Relaxed structures: R-3c LaAlO3(11-20) on Pm-3m Sr3BiN(110)

1 cell of LaAlO3(11-20) on 1 of Sr3BiN(110), with [1-10-1] along [001]; the film is strained by −2.4% and −2.6% in the plane and +1.4% along its normal. The learned potential PET-MAD placed the film on the substrate, for up to three pairs of terminations. DFT then relaxed up to 6 Å on each side of the interface, with the rest of the substrate held and the rest of the film rigid, and the same atoms of each slab alone.

The interface (14 Al, 6 Bi, 14 La, 6 N, 42 O and 18 Sr atoms), relaxed in r2SCAN+rVV10:
100
Lattice="5.2091 0 0 0 7.3668 0 0 0 56" pbc="T T F"
Sr 2.605 2.093 7.429
N 2.601 0.215 8.822
Sr 0.003 7.148 8.752
Bi 0.001 3.574 8.96
Sr 2.607 5.397 10.488
Sr 2.605 1.712 10.838
Bi 0 0 12.515
Sr 0 3.683 12.515
N 2.605 3.683 12.515
Sr 2.605 1.842 14.357
Sr 2.605 5.525 14.357
Sr 0 0 16.198
N 2.605 0 16.198
Bi 0 3.683 16.198
Sr 2.605 1.842 18.04
Sr 2.605 5.525 18.04
Bi 0 0 19.882
Sr 0 3.683 19.882
N 2.605 3.683 19.882
Sr 2.605 1.842 21.724
Sr 2.605 5.525 21.724
Bi 0.005 3.628 23.549
Sr 5.206 0.031 23.564
N 2.605 7.351 23.574
Sr 2.63 5.332 25.189
Sr 2.563 1.737 25.582
N 2.622 3.855 27.199
Bi 5.087 7.36 27.165
Sr 5.181 3.494 27.509
Sr 2.367 5.925 28.446
O 0.147 3.67 30.07
O 3.258 7.35 30.244
La 4.304 1.82 31.034
O 1.71 5.512 31.041
La 4.351 5.501 31.201
O 1.682 1.824 31.285
Al 1.548 3.669 31.259
Al 1.855 7.35 31.358
O 3.104 3.72 32.358
O 0.292 7.285 32.381
O 0.525 3.758 32.754
O 2.853 7.277 32.842
O 4.32 1.828 33.808
Al 4.307 -0.001 33.946
La 1.705 1.838 33.926
Al 4.317 3.652 33.922
La 1.708 5.497 33.999
O 4.311 5.506 34.044
O 0.504 0.059 35.197
O 2.929 3.59 35.2
O 3.123 0.069 35.434
O 0.318 3.586 35.403
O 1.713 5.51 36.525
La 4.316 1.827 36.68
Al 1.712 3.668 36.666
La 4.316 5.51 36.652
Al 1.712 7.351 36.666
O 1.711 1.826 36.806
O 3.071 3.756 37.964
O 0.353 7.263 37.964
O 0.467 3.756 38.08
O 2.957 7.264 38.079
O 4.317 1.827 39.237
La 1.711 1.827 39.363
Al 4.316 3.668 39.378
La 1.711 5.51 39.392
Al 4.316 7.352 39.378
O 4.315 5.51 39.518
O 0.467 0.072 40.675
O 2.958 3.579 40.676
O 3.071 0.073 40.791
O 0.353 3.581 40.791
O 1.713 5.51 41.949
La 4.316 1.827 42.104
Al 1.712 3.668 42.09
La 4.316 5.51 42.075
Al 1.712 7.351 42.09
O 1.711 1.826 42.23
O 3.11 3.747 43.333
O 0.313 7.27 43.335
O 0.495 3.743 43.539
O 2.929 7.277 43.537
O 4.318 1.826 44.694
La 1.711 1.827 44.761
Al 4.32 3.671 44.804
La 1.711 5.512 44.8
Al 4.312 7.347 44.802
O 4.315 5.509 44.908
O 0.527 0.042 45.944
O 2.894 3.608 45.946
O 3.087 0.037 46.36
O 0.334 3.615 46.364
Al 1.507 0.002 47.448
Al 1.915 3.651 47.449
O 1.712 5.51 47.541
La 4.315 5.512 47.548
La 4.314 1.827 47.614
O 1.711 1.825 47.69
O 3.359 3.695 48.573
O 0.059 7.326 48.57

The strained slab of R-3c LaAlO3(11-20) alone (14 Al, 14 La and 42 O atoms), relaxed in r2SCAN+rVV10:
70
Lattice="5.2091 0 0 0 7.3668 0 0 0 32" pbc="T T F"
O 3.345 0.013 6.794
O 0.076 3.646 6.795
O 1.71 5.513 7.694
La 4.315 5.513 7.732
O 1.711 1.83 7.836
La 4.315 1.83 7.798
Al 1.507 3.688 7.919
Al 1.914 7.338 7.919
O 3.095 3.724 8.985
O 0.326 7.303 8.985
O 0.534 3.729 9.425
O 2.887 7.297 9.425
O 4.315 1.83 10.449
La 1.71 1.83 10.562
Al 4.315 3.666 10.564
La 1.71 5.513 10.596
Al 4.315 7.361 10.564
O 4.315 5.513 10.668
O 0.5 0.063 11.819
O 2.92 3.596 11.819
O 3.113 0.071 12.041
O 0.308 3.59 12.041
O 1.712 5.513 13.147
La 4.314 1.83 13.302
Al 1.711 3.672 13.287
La 4.315 5.513 13.273
Al 1.711 7.355 13.287
O 1.71 1.83 13.427
O 3.07 3.759 14.585
O 0.352 7.266 14.586
O 0.466 3.76 14.701
O 2.956 7.268 14.701
O 4.316 1.83 15.859
La 1.71 1.83 15.985
Al 4.315 3.671 15.999
La 1.71 5.513 16.014
Al 4.315 7.355 15.999
O 4.314 5.513 16.139
O 0.466 0.076 17.297
O 2.957 3.583 17.298
O 3.07 0.076 17.413
O 0.352 3.584 17.413
O 1.712 5.513 18.571
La 4.314 1.83 18.726
Al 1.711 3.672 18.711
La 4.315 5.513 18.697
Al 1.711 7.355 18.711
O 1.71 1.83 18.851
O 3.109 3.751 19.955
O 0.312 7.273 19.956
O 0.494 3.747 20.16
O 2.928 7.28 20.159
O 4.316 1.83 21.315
La 1.71 1.831 21.383
Al 4.319 3.675 21.425
La 1.71 5.515 21.422
Al 4.311 7.351 21.424
O 4.314 5.512 21.529
O 0.526 0.046 22.566
O 2.893 3.612 22.567
O 3.086 0.041 22.981
O 0.332 3.619 22.986
Al 1.506 0.005 24.069
Al 1.914 3.654 24.07
La 4.313 1.831 24.235
O 1.711 5.514 24.163
La 4.314 5.516 24.17
O 1.71 1.828 24.311
O 3.358 3.699 25.194
O 0.058 7.329 25.191

The interface (14 Al, 6 Bi, 14 La, 6 N, 42 O and 18 Sr atoms), relaxed in r2SCAN+rVV10:
100
Lattice="5.2091 0 0 0 7.3668 0 0 0 56" pbc="T T F"
Sr 2.605 2.093 7.424
Sr 0.003 7.148 8.747
N 2.601 0.215 8.817
Bi 0.001 3.574 8.955
Sr 2.607 5.397 10.483
Sr 2.605 1.712 10.833
Bi 0 0 12.51
Sr 0 3.683 12.51
N 2.605 3.683 12.51
Sr 2.605 1.842 14.352
Sr 2.605 5.525 14.352
Sr 0 0 16.194
N 2.605 0 16.194
Bi 0 3.683 16.194
Sr 2.605 1.842 18.035
Sr 2.605 5.525 18.035
Bi 0 0 19.877
Sr 0 3.683 19.877
N 2.605 3.683 19.877
Sr 2.605 1.842 21.719
Sr 2.605 5.525 21.719
Bi 0.008 3.64 23.541
Sr 5.207 0.043 23.564
N 2.605 7.36 23.567
Sr 2.638 5.349 25.182
Sr 2.559 1.744 25.583
Bi 5.075 0.024 27.185
N 2.632 3.86 27.174
Sr 5.179 3.53 27.47
Sr 2.347 5.891 28.462
O 0.17 3.73 30.037
O 3.267 7.258 30.242
La 4.314 1.798 30.881
O 1.693 1.803 31.101
O 1.713 5.492 31.202
Al 1.551 3.616 31.26
La 4.358 5.478 31.272
Al 1.862 0.003 31.363
O 0.293 0.032 32.386
O 3.108 3.576 32.368
O 0.515 3.597 32.731
O 2.865 0.023 32.829
O 4.321 5.487 33.82
Al 4.336 3.638 33.927
La 1.709 1.824 33.961
La 1.719 5.482 33.981
Al 4.301 7.34 33.951
O 4.323 1.808 34.095
O 0.381 3.746 35.348
O 2.985 3.732 35.257
O 0.463 7.247 35.252
O 3.077 7.228 35.383
O 1.719 1.806 36.53
La 4.322 1.806 36.656
Al 1.718 3.647 36.67
La 4.322 5.489 36.684
Al 1.718 7.331 36.67
O 1.717 5.489 36.81
O 3.078 0.052 37.968
O 0.359 3.559 37.969
O 0.473 0.053 38.084
O 2.964 3.56 38.084
O 4.324 5.489 39.242
La 1.717 1.806 39.396
Al 4.323 3.648 39.382
La 1.718 5.49 39.368
Al 4.322 7.331 39.382
O 4.322 1.806 39.522
O 0.473 3.735 40.68
O 2.964 7.242 40.68
O 3.078 3.736 40.796
O 0.359 7.244 40.796
O 1.719 1.806 41.953
La 4.322 1.806 42.08
Al 1.718 3.647 42.094
La 4.322 5.489 42.108
Al 1.718 7.331 42.094
O 1.717 5.489 42.234
O 0.371 0.054 43.394
O 3.065 3.557 43.392
O 2.985 0.039 43.486
O 0.451 3.573 43.489
O 4.322 5.489 44.691
La 1.717 1.807 44.8
Al 4.315 3.643 44.807
La 1.717 5.491 44.768
Al 4.329 7.335 44.806
O 4.324 1.806 44.917
O 2.91 3.712 45.97
O 0.521 7.263 45.971
O 3.078 7.276 46.344
O 0.353 3.703 46.35
La 4.321 1.807 47.55
Al 1.926 3.666 47.463
Al 1.508 7.313 47.462
O 1.717 1.805 47.553
La 4.321 5.493 47.617
O 1.719 5.491 47.712
O 3.376 3.622 48.583
O 0.055 7.359 48.582

The strained slab of R-3c LaAlO3(11-20) alone (14 Al, 14 La and 42 O atoms), relaxed in r2SCAN+rVV10:
70
Lattice="5.2091 0 0 0 7.3668 0 0 0 32" pbc="T T F"
O 0.075 3.708 6.788
O 3.368 7.336 6.787
O 1.722 1.84 7.674
La 4.326 1.839 7.735
O 1.721 5.523 7.83
La 4.326 5.523 7.803
Al 1.931 0.016 7.909
Al 1.512 3.663 7.908
O 0.354 0.055 9.008
O 3.089 3.624 9.009
O 2.912 0.065 9.401
O 0.531 3.612 9.4
O 4.327 5.522 10.44
La 1.722 1.839 10.595
Al 4.339 3.686 10.566
La 1.722 5.522 10.565
Al 4.314 7.358 10.566
O 4.325 1.839 10.68
O 2.986 3.759 11.878
O 0.458 7.287 11.878
O 0.376 3.774 11.983
O 3.069 7.269 11.983
O 1.723 1.839 13.148
La 4.327 1.839 13.274
Al 1.722 3.68 13.288
La 4.326 5.522 13.303
Al 1.722 7.364 13.288
O 1.721 5.522 13.428
O 3.082 0.085 14.586
O 0.364 3.592 14.587
O 0.477 0.085 14.702
O 2.968 3.593 14.702
O 4.328 5.522 15.86
La 1.722 1.839 16.015
Al 4.327 3.681 16
La 1.722 5.522 15.986
Al 4.327 7.364 16
O 4.326 1.839 16.14
O 0.477 3.768 17.298
O 2.968 7.275 17.299
O 3.082 3.769 17.414
O 0.363 7.277 17.414
O 1.723 1.839 18.572
La 4.327 1.839 18.698
Al 1.722 3.68 18.712
La 4.326 5.522 18.727
Al 1.722 7.364 18.712
O 1.721 5.522 18.852
O 0.376 0.086 20.012
O 3.069 3.59 20.01
O 2.99 0.072 20.105
O 0.456 3.605 20.107
O 4.327 5.522 21.309
Al 4.333 0.001 21.425
La 1.721 1.84 21.418
Al 4.319 3.676 21.425
La 1.721 5.524 21.386
O 4.328 1.839 21.535
O 2.915 3.745 22.588
O 0.526 7.296 22.589
O 0.358 3.736 22.968
O 3.083 7.309 22.962
Al 1.93 3.699 24.081
Al 1.513 7.346 24.08
O 1.721 1.837 24.171
La 4.325 1.839 24.168
La 4.325 5.525 24.235
O 1.723 5.524 24.331
O 0.059 0.025 25.2
O 3.38 3.654 25.201

The interface (14 Al, 6 Bi, 14 La, 6 N, 42 O and 18 Sr atoms), relaxed in r2SCAN+rVV10:
100
Lattice="5.2091 0 0 0 7.3668 0 0 0 56" pbc="T T F"
Sr 2.605 2.093 7.272
Sr 0.003 7.148 8.595
N 2.601 0.215 8.665
Bi 0.001 3.574 8.803
Sr 2.607 5.397 10.332
Sr 2.605 1.712 10.681
Bi 0 0 12.358
Sr 0 3.683 12.358
N 2.605 3.683 12.358
Sr 2.605 1.842 14.2
Sr 2.605 5.525 14.2
Sr 0 0 16.042
N 2.605 0 16.042
Bi 0 3.683 16.042
Sr 2.605 1.842 17.883
Sr 2.605 5.525 17.883
Bi 0 0 19.725
Sr 0 3.683 19.725
N 2.605 3.683 19.725
Sr 2.605 1.842 21.567
Sr 2.605 5.525 21.567
Sr 0.025 0.039 23.39
N 2.633 0 23.399
Bi 0.011 3.638 23.379
Sr 2.613 5.374 25.05
Sr 2.669 1.643 25.473
N 2.582 3.772 26.879
Sr 0.044 3.521 26.97
Bi 0.171 7.276 27.163
Sr 2.794 5.465 28.597
O 3.982 3.489 30.192
La 4.985 1.459 30.415
O 3.868 6.925 30.359
O 2.13 5.178 31.116
O 2.366 1.54 31.171
Al 2.557 3.35 31.446
Al 2.499 7.074 31.526
La 4.995 5.186 31.564
O 0.975 7.124 32.541
O 1.098 3.327 32.669
O 3.64 3.502 32.851
O 3.53 6.914 32.97
La 2.37 1.542 34.071
O 4.926 1.521 34.126
Al 4.999 3.314 34.093
Al 4.993 7.095 34.103
La 2.382 5.178 34.228
O 5.091 5.21 34.163
O 1.181 7.135 35.377
O 1.079 3.279 35.487
O 3.681 3.337 35.474
O 3.788 7.065 35.589
O 2.39 5.202 36.697
Al 2.389 3.361 36.837
La 4.993 5.202 36.823
Al 2.389 7.044 36.838
La 4.993 1.519 36.852
O 2.388 1.518 36.978
O 3.748 3.448 38.135
O 1.03 6.955 38.136
O 1.144 3.449 38.251
O 3.634 6.956 38.251
O 4.995 1.519 39.409
La 2.388 1.519 39.535
Al 4.993 3.36 39.549
Al 4.993 7.044 39.549
La 2.388 5.202 39.564
O 4.992 5.202 39.69
O 3.635 3.272 40.848
O 1.144 7.132 40.847
O 1.03 3.273 40.963
O 3.748 7.132 40.963
O 2.39 5.202 42.121
La 4.993 5.202 42.247
La 4.993 1.519 42.276
Al 2.389 3.361 42.261
Al 2.389 7.044 42.261
O 2.388 1.518 42.401
O 3.759 3.436 43.535
O 1.08 6.956 43.606
O 3.69 6.962 43.606
O 1.146 3.451 43.675
La 2.367 1.512 44.924
O 5.027 1.519 44.85
Al 5.004 3.362 44.977
La 2.376 5.211 44.967
Al 4.995 7.041 44.976
O 4.987 5.201 45.088
O 3.594 3.281 46.172
O 3.629 7.126 46.212
O 1.046 3.307 46.447
O 1.082 7.095 46.401
Al 2.529 3.336 47.631
Al 2.541 7.067 47.644
La 4.946 5.207 47.713
La 4.951 1.517 47.77
O 2.234 5.206 47.784
O 2.2 1.514 47.954
O 4.005 3.378 48.722
O 4.014 7.024 48.748

The strained slab of R-3c LaAlO3(11-20) alone (14 Al, 14 La and 42 O atoms), relaxed in r2SCAN+rVV10:
70
Lattice="5.2091 0 0 0 7.3668 0 0 0 32" pbc="T T F"
O 4.072 3.332 6.79
O 4.066 7.069 6.82
O 2.281 5.198 7.584
La 5.035 5.197 7.718
O 2.311 1.523 7.786
La 5.033 1.521 7.802
Al 2.619 3.387 7.901
Al 2.607 7.017 7.913
O 1.153 3.427 9.125
O 1.117 6.976 9.079
O 3.705 3.46 9.327
O 3.665 6.955 9.371
O 5.065 1.519 10.426
La 2.452 1.526 10.569
Al 5.068 3.36 10.563
La 2.439 5.195 10.606
Al 5.078 7.046 10.561
O 5.103 5.204 10.71
O 1.157 3.265 11.932
O 3.765 3.27 11.937
O 1.228 7.144 11.858
O 3.838 7.131 12.011
O 2.464 5.203 13.149
La 5.066 1.52 13.303
Al 2.463 3.361 13.289
La 5.067 5.203 13.275
Al 2.462 7.044 13.289
O 2.462 1.519 13.429
O 3.822 3.449 14.587
O 1.104 6.956 14.588
O 1.217 3.45 14.703
O 3.708 6.957 14.703
O 5.068 1.52 15.861
La 2.462 1.52 15.987
Al 5.067 3.361 16.001
La 2.462 5.203 16.015
Al 5.067 7.045 16.001
O 5.066 5.203 16.141
O 3.708 3.272 17.299
O 1.218 7.132 17.299
O 1.103 3.274 17.415
O 3.822 7.133 17.415
O 2.464 5.203 18.573
La 5.066 1.52 18.727
Al 2.463 3.361 18.713
La 5.067 5.203 18.699
Al 2.462 7.044 18.713
O 2.462 1.519 18.853
O 3.833 3.436 19.987
O 1.22 3.452 20.127
O 1.153 6.957 20.058
O 3.764 6.963 20.058
O 5.101 1.52 21.302
La 2.441 1.513 21.376
Al 5.078 3.363 21.429
La 2.449 5.211 21.419
Al 5.069 7.042 21.428
O 5.06 5.202 21.539
O 3.667 3.281 22.624
O 3.703 7.126 22.664
O 1.119 3.307 22.899
O 1.156 7.096 22.852
Al 2.603 3.337 24.082
Al 2.614 7.067 24.096
La 5.025 1.518 24.222
O 2.308 5.206 24.236
La 5.02 5.207 24.164
O 2.273 1.515 24.405
O 4.078 3.379 25.174
O 4.087 7.024 25.199
